Relaxed structures: amorphous B45N40H15 at 2.411 g/cm³

A learned potential made each cell by melting and quenching, and DFT then relaxed it at 0 K.

A cell of the glass, at a fixed density (B50H17N45), relaxed in r2SCAN+rVV10:
112
Lattice="9.353 0 0 0 9.353 0 0 0 9.353" pbc="T T T"
H 8.214 1.718 0.002
N 2.238 3.247 0.026
B 9.036 6.965 0.032
B 6.801 0.269 0.277
B 6.473 2.87 0.328
B 7.633 4.612 0.501
N 5.039 2.444 0.592
H 1.811 5.499 0.589
B 1.2 9.073 0.61
N 8.491 5.742 0.709
N 2.505 6.248 0.669
H 2.717 3.327 0.916
H 3.355 5.739 0.93
N 0.114 8.031 0.867
N 0.902 1.29 1.035
H 4.386 4.713 1.183
H 9.259 5.505 1.347
N 4.707 7.953 1.307
B 3.822 9.219 1.287
N 7.374 3.537 1.392
N 7.02 0.221 1.679
N 2.349 8.688 1.679
H 7.947 0.579 1.879
H 0.391 3.639 1.901
B 4.616 2.248 1.956
B 2.149 7.169 2.001
H 6.913 8.684 2.149
B 4.926 4.676 2.25
B 0.508 7.577 2.218
H 2.27 4.502 2.344
B 0.77 1.746 2.36
H 8.097 5.55 2.405
N 3.945 0.981 2.47
B 4.763 7.267 2.581
N 0.197 3.089 2.744
B 7.84 3.539 2.788
N 5.44 5.911 2.776
N 4.923 3.367 2.851
B 2.512 0.129 2.958
H 6.915 1.734 3.126
N 3.079 6.889 3.235
N 2.133 4.565 3.34
N 7.837 5.039 3.278
N 9.155 8.094 3.358
N 1.243 0.84 3.491
B 6.644 6.023 3.489
B 9.283 0.046 3.774
N 7.076 2.547 3.754
N 4.938 8.333 3.834
B 4.11 0.368 3.881
B 1.041 3.708 3.959
B 2.649 5.699 3.97
B 5.614 3.061 4.079
B 3.455 8.04 4.159
N 6.993 7.159 4.252
B 8.797 5.544 4.365
B 8.502 7.192 4.462
N 8.408 0.709 4.768
B 5.972 7.993 4.826
B 1.397 1.357 4.948
N 0.191 4.551 4.947
B 7.831 2.056 4.988
N 1.366 2.714 5.072
H 6.63 4.618 5.082
N 3.857 1.037 5.272
N 5.14 3.098 5.417
N 2.499 5.706 5.492
H 1.639 5.153 5.662
N 3.339 7.984 5.701
N 8.776 7.821 5.842
B 0.46 3.523 5.923
B 2.12 7.149 5.923
B 0.917 8.114 5.949
B 8.243 9.198 5.901
B 3.054 0.058 6.038
N 1.476 0.292 6.049
B 6.294 3.821 5.994
B 4.258 2.203 6.095
N 4.849 6.033 6.208
N 5.777 8.286 6.27
B 6.144 5.49 6.356
B 7.716 2.846 6.471
B 3.609 5.382 6.46
B 4.548 7.477 6.593
N 7.411 5.837 6.912
B 8.447 6.804 6.974
N 7.671 0.248 7.107
H 3.496 0.259 7.225
B 7.142 4.39 7.321
B 9.343 3.124 7.42
B 6.521 8.764 7.374
B 1.182 0.67 7.499
B 7.473 1.605 7.509
N 3.887 2.489 7.57
B 1.401 7.451 7.716
N 3.174 5.028 7.796
N 0.714 1.88 7.983
N 0.017 6.936 8.012
B 3.099 3.658 8.169
N 3.985 7.571 8.17
H 9.197 3.947 8.294
B 3.197 8.965 8.308
B 2.758 6.495 8.403
N 1.681 8.919 8.421
N 6.669 4.215 8.756
H 5.779 4.718 8.831
N 6.192 8.616 8.78
B 4.25 1.782 8.877
N 7.24 1.617 9.026
B 5.03 7.902 9.246
N 3.778 0.523 9.284
B 1.277 2.183 9.287

A cell of the glass, at a fixed density (B50H16N44), relaxed in r2SCAN+rVV10:
110
Lattice="9.3134 0 0 0 9.3134 0 0 0 9.3134" pbc="T T T"
N 8.879 4.06 0.033
H 3.672 8.152 0.007
B 5.419 0.304 0.089
N 0.974 6.034 0.14
B 0.996 7.453 0.084
B 2.696 8.84 0.137
H 6.513 1.054 0.187
B 1.624 2.023 0.165
B 5.761 3.547 0.224
H 5.849 8.519 0.212
N 0.487 1.041 0.542
B 6.741 5.996 0.494
B 2.005 5.196 0.703
B 4.231 1.293 0.837
N 4.834 2.691 0.859
B 1.998 3.473 1.027
N 6.084 4.775 0.985
B 7.899 8.2 1.07
B 8.618 1.293 1.323
N 7.144 7.034 1.44
N 1.823 8.078 1.378
B 8.689 3.855 1.452
N 2.841 5.817 1.726
N 7.918 0.097 1.843
H 1.185 8.756 1.788
N 8.232 2.55 1.966
H 9.199 5.759 2.134
B 4.697 2.628 2.232
B 2.383 7.038 2.313
N 2.459 3.485 2.374
B 5.664 4.747 2.427
N 3.822 1.391 2.494
N 8.864 4.866 2.463
H 1.151 0.788 2.597
H 4.239 8.458 2.608
H 0.604 2.261 2.819
B 2.804 4.805 2.77
B 6.563 7.038 2.753
B 7.098 0.162 3.029
B 3.802 0.115 3.142
N 5.083 3.607 3.133
B 2.664 2.265 3.159
N 5.856 5.915 3.201
N 1.216 1.556 3.259
B 7.561 2.543 3.281
N 6.641 8.231 3.562
N 6.846 1.372 3.763
B 8.414 4.763 3.816
N 2.234 6.98 3.792
H 5.501 5.879 4.147
N 7.737 3.571 4.241
B 2.379 5.517 4.185
H 9.085 8.718 4.25
N 3.09 9.293 4.391
B 0.646 1.295 4.632
B 4.628 3.45 4.594
H 0.176 6.38 4.585
N 3.178 2.521 4.662
N 8.695 5.789 4.803
B 2.562 7.982 4.755
B 6.154 8.214 4.875
N 9.307 0.066 4.986
B 6.111 1.429 5.034
H 4.348 4.522 5.048
B 2.006 3.299 5.21
B 3 1.09 5.31
N 1.89 4.758 5.295
H 4.293 6.812 5.344
H 6.101 7.174 5.437
N 5.79 0.105 5.585
N 0.969 2.293 5.576
N 5.628 2.777 5.562
B 7.009 3.463 5.561
H 7.799 7.35 5.984
B 8.575 5.315 6.143
N 2.424 7.626 6.161
B 8.87 9.082 6.329
B 3.71 6.949 6.389
N 7.301 4.666 6.452
B 1.551 5.256 6.681
N 8.153 7.922 6.742
N 2.592 0.755 6.75
B 5.264 9.08 6.852
B 1.128 1.687 6.954
H 4.854 7.917 7.034
B 2.177 8.663 7.091
N 0.237 5.417 7.174
B 7.573 3.295 7.253
B 5.045 3.374 7.283
B 3.884 5.605 7.342
N 9.281 0.725 7.354
N 5.098 4.885 7.399
B 6.428 5.388 7.396
N 3.726 2.784 7.606
N 2.635 4.95 7.594
B 8.1 1.622 7.787
B 2.547 3.521 7.82
N 5.09 0.683 7.917
B 3.612 1.344 7.903
N 1.262 2.691 8.02
B 7.938 7.429 8.071
B 6.465 1.474 8.243
N 6.241 2.995 8.188
B 8.905 3.003 8.299
N 7.019 6.325 8.381
N 1.606 8.486 8.415
B 0.31 0.06 8.739
B 0.131 5.187 8.665
N 8.717 8.136 9.152
N 2.961 1.053 9.312

A cell of the glass, at a fixed density (B50H17N45), relaxed in r2SCAN+rVV10:
112
Lattice="9.353 0 0 0 9.353 0 0 0 9.353" pbc="T T T"
N 6.704 0.59 0.017
N 7.256 5.66 0.027
B 7.009 7.019 0.003
N 0.28 1.167 0.052
N 6.507 3.315 0.074
B 1.745 1.969 0.245
B 7.017 2.011 0.512
H 3.991 3.295 0.568
B 2.805 9.062 0.723
N 5.925 7.614 0.832
H 9.042 4.385 0.907
N 1.993 4.901 0.927
B 6.581 4.641 0.975
B 6.037 9.118 0.99
B 8.993 1.152 1.384
H 4.361 5.049 1.399
N 7.924 2.029 1.606
N 1.981 2.399 1.648
B 1.056 8.63 1.555
N 5.291 5.279 1.733
H 8.897 6.015 1.721
B 2.068 6.142 1.684
B 2.156 3.798 1.872
N 1.25 7.32 1.883
N 2.996 0.161 2.184
N 5.43 0.277 2.172
B 5.517 6.772 2.219
N 0.119 0.19 2.279
N 7.187 4.237 2.45
B 4.221 8.857 2.542
B 2.502 1.438 2.613
N 9.07 5.793 2.695
B 7.649 2.832 2.788
N 4.368 7.495 2.944
B 5.938 4.798 3.037
H 0.204 3.718 3.165
N 2.544 4.213 3.194
B 2.551 5.666 3.183
B 0.66 6.83 3.184
H 7.419 9.177 3.174
B 6.238 0.556 3.354
B 7.881 5.407 3.377
N 6.518 6.317 3.444
B 8.679 9.23 3.492
N 6.635 2.004 3.697
N 8.989 3.029 3.67
H 0.144 2.154 3.79
N 2.595 1.87 4.037
B 3.628 6.865 4.061
N 9.229 7.884 4.067
B 2.853 3.275 4.181
N 5.34 4.12 4.173
H 5.905 9.31 4.364
H 7.216 1.825 4.518
B 5.589 2.728 4.48
B 1.993 6.517 4.502
H 8.434 7.431 4.511
N 8.215 5.017 4.843
B 6.104 6.632 4.795
N 8.777 0.604 4.906
B 8.546 3.633 4.975
B 4.466 4.847 5.001
B 0.389 8.905 5.067
N 4.666 6.362 5.231
B 2.35 1.163 5.296
N 1.771 9.156 5.274
N 4.987 2.079 5.548
N 3.396 3.965 5.472
B 2.495 7.964 5.503
N 1.596 5.808 5.7
H 5.324 1.162 5.807
B 2.096 4.491 5.803
N 7.931 2.783 5.936
N 7.017 6.927 5.863
B 8.256 1.364 6.026
B 7.975 5.832 5.983
B 3.928 2.676 6.405
N 1.053 3.798 6.437
H 9.104 8.027 6.424
N 2.66 1.839 6.525
B 4.33 7.049 6.592
H 6.766 4.621 6.743
B 0.784 5.259 6.797
N 3.053 7.601 6.763
B 7.242 3.515 7.07
B 1.6 2.66 7.218
B 6.604 7.387 7.174
N 8.875 5.909 7.262
N 8.127 0.811 7.359
H 0.539 1.944 7.418
N 5.282 7.333 7.596
B 9.136 7.556 7.566
N 4.471 3.129 7.762
B 5.886 3.218 8.019
H 1.546 5.321 8.103
B 2.438 7.814 8.092
H 2.954 0.839 8.184
N 7.628 7.856 8.207
B 7.42 0.007 8.261
B 8.855 1.777 8.255
N 1.011 8.087 8.261
B 8.261 5.096 8.435
N 2.062 3.118 8.609
B 8.098 3.296 8.606
B 3.567 3.223 8.82
B 1.365 4.425 9.041
N 2.529 0.786 9.115
H 4.54 6.021 9.146
B 4.656 7.218 9.056
B 1.143 9.242 9.215
N 9.196 4.25 9.261
N 3.336 7.915 9.263

A cell of the glass, at a fixed density (B51H17N44), relaxed in r2SCAN+rVV10:
112
Lattice="9.3446 0 0 0 9.3446 0 0 0 9.3446" pbc="T T T"
B 4.091 3.207 0.102
N 8.336 4.768 0.281
B 8.533 6.235 0.398
N 4.191 5.765 0.49
N 3.322 0.195 0.617
N 2.787 2.693 0.596
B 5.658 5.765 0.598
N 7.139 2.664 0.696
B 1.491 5.881 0.65
H 4.909 3.435 0.881
B 7.259 4.089 0.924
N 0.367 6.7 0.933
N 6.302 0.452 1.235
B 0.731 8.2 1.227
B 2.893 1.349 1.555
B 6.294 1.844 1.574
N 6.287 4.904 1.589
B 1.77 2.898 1.727
B 3.309 8.513 1.66
B 3.613 5.509 1.758
N 1.374 1.569 1.937
N 2.161 5.52 1.932
N 2.051 7.984 1.928
H 5.762 9.183 1.854
H 8.175 8.957 2.155
H 8.838 4.103 2.387
N 9.184 8.901 2.377
B 0.25 1.093 2.664
N 3.816 1.485 2.736
B 1.579 4.238 2.703
N 4.311 8.36 2.694
B 5.171 2.236 2.821
B 5.671 4.715 2.938
H 7.999 6.247 2.926
B 1.986 6.837 2.895
H 5.013 3.474 3.03
N 4.397 5.499 2.959
N 0.082 4.424 3.158
B 9.045 5.864 3.314
B 4.147 0.265 3.463
N 8.793 1.799 3.593
B 4.423 7.15 3.582
B 0.023 8.215 3.73
N 0.659 6.857 3.826
B 6.126 1.631 3.996
N 6.713 0.363 4.119
H 2.895 3.221 4.055
N 2.402 4.129 4.053
N 2.917 6.699 4.106
B 8.883 3.169 4.239
N 6.471 4.825 4.184
B 3.499 5.268 4.18
N 5.59 7.245 4.459
B 8.105 0.768 4.574
H 1.637 1.029 4.684
B 7.31 3.751 4.798
B 6.408 6.131 4.804
N 9.042 8.946 4.842
N 4.395 0.108 4.914
B 5.828 8.688 4.943
B 1.764 6.721 5.095
H 4.107 5.098 5.177
B 1.532 4.192 5.326
H 2.361 8.652 5.49
N 0.666 2.985 5.58
B 1.642 1.705 5.672
B 6.66 2.455 5.682
N 7.42 6.352 5.855
B 3.853 0.788 5.999
N 7.848 1.465 5.976
H 5.549 2.016 5.986
N 1.659 5.471 5.975
N 1.698 8.03 5.972
N 3.05 1.998 6.108
H 4.998 4.276 6.245
B 0.358 8.854 6.172
N 6.513 8.672 6.326
B 7.502 7.666 6.393
B 7.953 5.197 6.507
B 9.051 2.159 6.626
H 3.687 6.618 6.593
B 7.074 3.756 6.826
B 7.067 0.567 6.855
N 0.721 0.884 6.873
H 2.153 7.823 6.867
N 8.789 8.006 7.122
B 5.439 3.665 7.165
H 9.196 7.059 7.194
B 3.117 2.606 7.409
N 9.135 5.226 7.397
B 1.188 5.485 7.367
N 4.025 0.114 7.46
N 3.977 6.831 7.54
H 4.778 0.752 7.773
N 8.35 2.936 7.822
B 4.632 8.088 7.837
N 4.328 3.159 8.025
B 1.117 0.675 8.339
N 6.976 0.889 8.262
B 8.67 4.263 8.356
B 3.031 0.495 8.645
N 1.998 5.641 8.615
B 3.433 6.033 8.614
B 8.727 8.258 8.586
B 2.142 2.131 8.668
H 0.905 2.043 8.771
B 7.515 2.144 8.757
N 5.57 8.191 8.869
B 6.275 0.066 9.238
B 6.383 7.057 9.167
N 7.767 7.307 9.198
N 0.476 8.971 9.175

A cell of the glass, at a fixed density (B50H17N45), relaxed in r2SCAN+rVV10:
112
Lattice="9.353 0 0 0 9.353 0 0 0 9.353" pbc="T T T"
N 2.446 3.674 0.061
H 7.404 7.71 0.144
B 8.078 0.215 0.152
B 2.466 6.251 0.159
B 4.006 6.818 0.168
B 5.544 3.591 0.529
B 6.757 5.638 0.493
N 0.266 4.858 0.624
B 5.672 8.645 0.606
B 3.41 2.882 0.661
B 8.926 6.162 0.713
N 2.218 8.932 0.686
N 9.308 0.605 0.777
B 0.072 2.033 0.796
B 1.88 4.844 0.833
N 7.232 8.553 0.813
N 4.925 7.407 1.05
N 5.062 0.643 1.062
H 3.119 9.217 1.074
B 2.244 7.449 1.211
B 1.089 0.109 1.506
H 5.765 3.403 1.675
N 9.028 7.079 1.8
N 3.387 2.37 1.958
N 0.684 2.601 2.009
N 6.506 5.834 1.958
B 8.042 8.162 1.985
B 4.107 1.1 2.096
B 0.343 4.102 2.056
H 7.755 3.467 2.226
H 7.27 1.56 2.269
B 5.553 6.916 2.27
N 1.856 4.552 2.398
B 2.205 3.012 2.673
N 2.129 7.239 2.694
N 8.253 4.12 2.85
N 1.22 0.198 2.988
B 7.282 5.297 3.026
B 0.595 7.191 3.001
N 3.88 0.121 3.134
H 3.758 5.583 3.071
N 8.133 8.949 3.109
B 2.55 5.72 3.2
B 7.575 0.958 3.283
B 0.768 1.69 3.375
N 5.65 7.703 3.503
B 2.543 8.709 3.512
B 5.182 9.098 3.586
H 0.166 5.985 3.784
B 0.069 8.613 3.77
H 4.177 3.281 3.871
N 1.975 2.372 4.018
N 8.7 1.796 4.093
N 6.161 0.866 4.177
B 8.313 3.308 4.26
N 7.076 5.809 4.353
B 6.593 7.196 4.501
B 5.851 2.342 4.648
B 0.76 5.22 4.665
N 2.102 5.6 4.694
N 4.339 2.84 4.788
B 2.957 1.893 4.896
N 6.845 3.359 4.852
N 9.335 4.098 5.146
B 2.81 8.673 5.211
N 9.319 8.984 5.34
B 6.979 4.818 5.397
B 6.579 0.154 5.538
B 8.76 1.122 5.466
B 3.131 6.203 5.462
N 7.042 8.064 5.531
N 4.292 5.401 5.68
N 2.866 0.69 5.787
H 7.573 0.889 5.844
B 4.496 3.997 5.788
H 0.878 8.956 5.791
B 8.408 7.889 5.979
N 3.136 7.561 6.056
H 4.926 5.895 6.305
B 0.331 3.384 6.355
H 4.717 0.542 6.467
N 5.716 0.594 6.642
N 9.122 2.042 6.593
N 6.932 5.234 6.821
N 8.918 6.87 6.871
N 5.147 3.631 7.024
B 2.714 1.013 7.201
N 3 2.468 7.305
N 1.015 3.984 7.497
H 2.003 5.618 7.503
B 7.994 5.946 7.605
B 0.766 7.288 7.609
B 3.04 7.624 7.569
B 6.078 4.497 7.66
B 4.282 2.872 7.772
H 0.169 9.26 7.763
B 8.556 1.86 7.902
N 0.929 8.622 7.907
B 6.181 0.759 7.963
H 8.506 4.714 8.013
N 2.003 6.513 8.004
B 2.142 3.373 8.059
H 4.238 7.158 8.223
N 7.655 0.75 8.262
B 2.313 9.064 8.309
B 0.003 4.088 8.663
H 5.624 8.595 8.72
N 8.882 2.727 9.019
N 6.07 4.615 9.118
N 7.781 6.324 9.095
B 5.263 1.345 9.234
N 4.62 2.665 9.187
